Relaxed crystal structures

YPd2 (Imma), relaxed in r2SCAN:
{"group": "Imma", "cell": {"a": 4.06, "b": 6.833, "c": 8.553}, "sites": [["Y", "4e", 0, 0.25, 0.5573], ["Pd", "8h", 0, 0.0443, 0.1515]]}

YCu2 (Fmmm), no spin, relaxed in r2SCAN:
{"group": "Fmmm", "cell": {"a": 8.435, "b": 14.585, "c": 6.992}, "sites": [["Y", "8g", 0.2786, 0, 0], ["Y", "8h", 0, 0.2605, 0], ["Cu", "16m", 0, 0.0834, 0.2036], ["Cu", "16k", 0.25, 0.1662, 0.25]]}
